Relaxed surfaces of BiLaAl2O6 (Cmc21)

Miller indices refer to the conventional cell with roughly a = 7.5 Å, b = 10.8 Å, c = 5.4 Å. A slab's termination, or an adsorbate's site, needn't be the most stable one. Unless it was free, the lattice is the bulk crystal's, which may come from another functional.

A (021) slab (12 Al, 6 Bi, 6 La and 36 O atoms), relaxed in r2SCAN with the first 20 atoms held:
60
Lattice="7.5313 0 0 -3.7656 7.6358 0 0 0 25.2364" pbc="T T F"
Al 1.911 2.831 11.642
Al 5.62 2.831 11.642
O 0 6.755 11.638
O 1.855 0.952 11.742
O 5.677 0.952 11.742
O 0 2.911 11.725
O -1.81 4.765 11.738
O 1.81 4.765 11.738
Al -1.855 6.63 11.661
Al 1.855 6.63 11.661
O 3.766 6.714 11.74
O 3.766 2.809 11.767
Bi 0 0.741 13.242
Bi 0 4.428 13.375
La 3.766 0.894 13.543
La 3.766 4.73 13.525
O 1.855 2.929 13.599
O 5.677 2.929 13.599
O -1.956 6.744 13.594
O 1.956 6.744 13.594
O 0 6.652 7.827
O 1.848 0.926 7.899
O 5.683 0.926 7.899
O 0 2.822 7.898
O 3.766 2.852 7.882
O -1.921 4.743 7.889
O 1.921 4.743 7.889
Al -1.799 6.651 7.946
Al 1.799 6.651 7.946
O 3.766 6.656 7.887
Al 1.881 2.832 7.958
Al 5.65 2.832 7.958
Bi 0 0.899 9.215
Bi 3.766 4.742 9.204
La 3.766 0.922 9.675
La 0 4.741 9.666
O 1.898 2.846 9.792
O 5.634 2.846 9.792
O -1.798 6.653 9.779
O 1.798 6.653 9.779
Al 1.91 2.845 15.475
Al 5.621 2.845 15.475
Al -1.9 6.657 15.454
Al 1.9 6.657 15.454
O 1.986 0.981 15.616
O 5.545 0.981 15.616
O 0 2.918 15.572
O 3.766 2.974 15.565
O -1.899 4.794 15.611
O 1.899 4.794 15.611
O 0 6.745 15.608
O 3.766 6.65 15.595
Bi 3.766 0.494 17.235
La 0 0.905 17.197
Bi 0 4.417 17.182
La 3.766 4.721 17.228
O 1.709 2.976 17.498
O 5.822 2.976 17.498
O -1.949 6.818 17.492
O 1.949 6.818 17.492

A (110) slab (8 Al, 4 Bi, 4 La and 24 O atoms), relaxed in r2SCAN with the first 12 atoms held:
40
Lattice="5.4237 0 0 0 6.5628 0 0 0 27.8998" pbc="T T F"
O 4.088 1.034 12.41
O 1.376 1.094 12.452
Al 5.353 2.208 13.163
O 2.756 5.453 13.173
Bi 4.995 5.539 13.232
O 4.082 3.354 13.912
O 1.371 3.209 13.988
Bi 2.283 1.024 14.667
O 0.044 1.109 14.727
Al 2.641 4.355 14.736
O 4.088 5.469 15.448
O 1.376 5.529 15.49
O 2.29 1.156 7.478
Bi 2.22 5.837 8.402
O 0.13 5.738 8.683
Al 2.599 2.286 8.751
O 4.005 3.148 9.339
O 1.24 3.162 9.361
O 2.662 0.934 10.027
Al 5.359 4.344 10.028
La 5.308 1.093 10.194
O 1.415 5.369 10.858
O 4.111 5.425 10.978
O 5.401 3.206 11.61
Al 2.636 6.509 11.628
La 2.585 3.37 11.667
La 5.296 3.192 16.233
Al 5.347 0.054 16.271
O 2.689 3.356 16.29
O 1.399 1.138 16.922
O 4.127 1.194 17.042
La 2.597 5.469 17.706
Al 2.647 2.219 17.871
O 5.373 5.629 17.873
O 3.952 3.401 18.538
O 1.293 3.415 18.561
Al 5.311 4.277 19.149
O 2.841 0.824 19.217
Bi 4.932 0.726 19.498
O 5.001 5.407 20.422

A (310) slab (20 Al, 10 Bi, 10 La and 60 O atoms), relaxed in r2SCAN with the first 38 atoms held:
100
Lattice="5.4237 0 0 0 16.5587 0 0 0 27.7045" pbc="T T F"
O 0.001 6.454 11.693
La 2.603 6.555 11.716
Al 2.641 14.803 11.738
O 4.088 16.101 11.983
O 1.376 16.173 12
O 2.756 9.149 12.322
Bi 4.995 9.251 12.346
Al 5.353 0.887 12.355
O 1.371 2.169 12.551
O 4.082 2.209 12.709
Al 2.641 3.491 12.905
Bi 2.283 11.686 12.914
O 0.044 11.787 12.938
O 1.376 4.835 13.277
O 4.088 4.764 13.26
Al 5.353 6.134 13.522
La 5.315 14.381 13.544
O 2.713 14.482 13.567
O 4.082 7.476 13.79
O 1.371 7.37 13.915
O 0.001 0.364 14.137
La 2.603 0.465 14.161
Al 2.641 8.712 14.182
O 4.088 10.011 14.428
O 1.376 10.082 14.444
O 2.756 3.059 14.767
Bi 4.995 3.16 14.79
Al 5.353 11.355 14.799
O 1.371 12.637 14.995
O 4.082 12.677 15.154
Al 2.641 13.959 15.35
Bi 2.283 5.595 15.359
O 0.044 5.697 15.383
O 4.088 15.232 15.705
O 1.376 15.303 15.722
Al 5.353 0.043 15.967
La 5.315 8.291 15.988
O 2.713 8.392 16.012
O 2.461 14.354 7.504
O 0.158 7.748 8.054
Al 2.609 15.929 8.183
O 4.098 0.346 8.347
Bi 2.261 7.509 8.254
O 1.312 0.552 8.418
O 2.641 10.002 8.61
Al 5.257 1.722 8.761
La 5.263 10.046 8.823
O 3.954 3.007 9.038
La 2.479 12.846 9.1
O 1.248 3.053 9.155
O 5.422 12.423 9.153
Al 2.677 4.322 9.368
O 1.396 5.726 9.375
O 3.948 5.693 9.539
Al 5.29 6.906 9.784
O 2.804 15.245 9.892
Bi 5.07 15.473 10.059
O 1.498 8.182 10.158
O 4.142 8.332 10.243
Bi 2.362 1.472 10.294
O 5.39 1.247 10.52
Al 2.634 9.648 10.478
O 1.278 10.835 10.843
O 4.034 10.865 10.828
Al 5.33 12.242 11.033
La 5.307 3.94 11.09
O 2.667 4.041 11.152
O 1.389 13.442 11.4
O 4.113 13.591 11.354
O 4.1 1.404 16.305
O 1.402 1.255 16.351
O 5.379 10.805 16.553
La 2.595 10.906 16.614
Al 2.619 2.604 16.672
O 1.322 3.981 16.877
O 3.99 4.011 16.862
Al 5.346 5.198 17.226
O 2.678 13.599 17.185
Bi 5.074 13.374 17.411
O 1.43 6.513 17.461
O 4.21 6.664 17.546
Bi 2.358 15.932 17.645
O 0.093 16.16 17.813
Al 2.578 7.94 17.92
O 1.236 9.153 18.166
O 4.108 9.12 18.329
Al 5.388 10.524 18.337
O 3.96 11.793 18.55
La 5.191 2 18.604
O 2.71 2.423 18.551
O 1.242 11.839 18.666
La 2.552 4.8 18.881
Al 2.545 13.124 18.943
O 5.353 4.844 19.094
O 4.023 14.294 19.287
O 1.386 14.5 19.358
Bi 4.973 7.337 19.45
Al 5.32 15.476 19.521
O 2.87 7.098 19.65
O 5.173 0.492 20.201

A (010) slab (8 Al, 4 Bi, 4 La and 24 O atoms), relaxed in r2SCAN with the first 16 atoms held:
40
Lattice="5.4237 0 0 0 7.5313 0 0 0 26.3153" pbc="T T F"
Bi 2.283 0 11.721
O 0.001 3.766 11.723
O 0.044 0 11.825
Al 5.353 1.911 11.827
La 2.603 3.766 11.827
Al 5.353 5.62 11.827
O 1.371 1.81 13.12
O 1.371 5.721 13.12
O 4.082 1.956 13.195
O 4.082 5.576 13.195
La 5.315 0 14.489
Al 2.641 1.855 14.488
O 2.756 3.766 14.491
Al 2.641 5.677 14.488
O 2.713 0 14.592
Bi 4.995 3.766 14.595
O 4.142 1.879 7.978
O 4.142 5.653 7.978
Bi 4.932 0 8.712
O 2.405 3.766 8.987
O 2.833 0 9.214
Al 2.792 1.941 9.246
La 5.302 3.766 9.151
Al 2.792 5.59 9.246
O 1.306 1.841 10.353
O 1.306 5.691 10.353
O 3.98 2.076 10.573
O 3.98 5.455 10.573
O 1.268 1.689 15.742
O 1.268 5.842 15.742
O 4.018 1.925 15.962
O 4.018 5.606 15.962
Al 0.081 1.824 17.069
O 0.121 3.766 17.101
Al 0.081 5.707 17.069
La 2.59 0 17.164
O 5.117 0 17.328
Bi 2.22 3.766 17.604
O 1.431 1.887 18.338
O 1.431 5.644 18.338
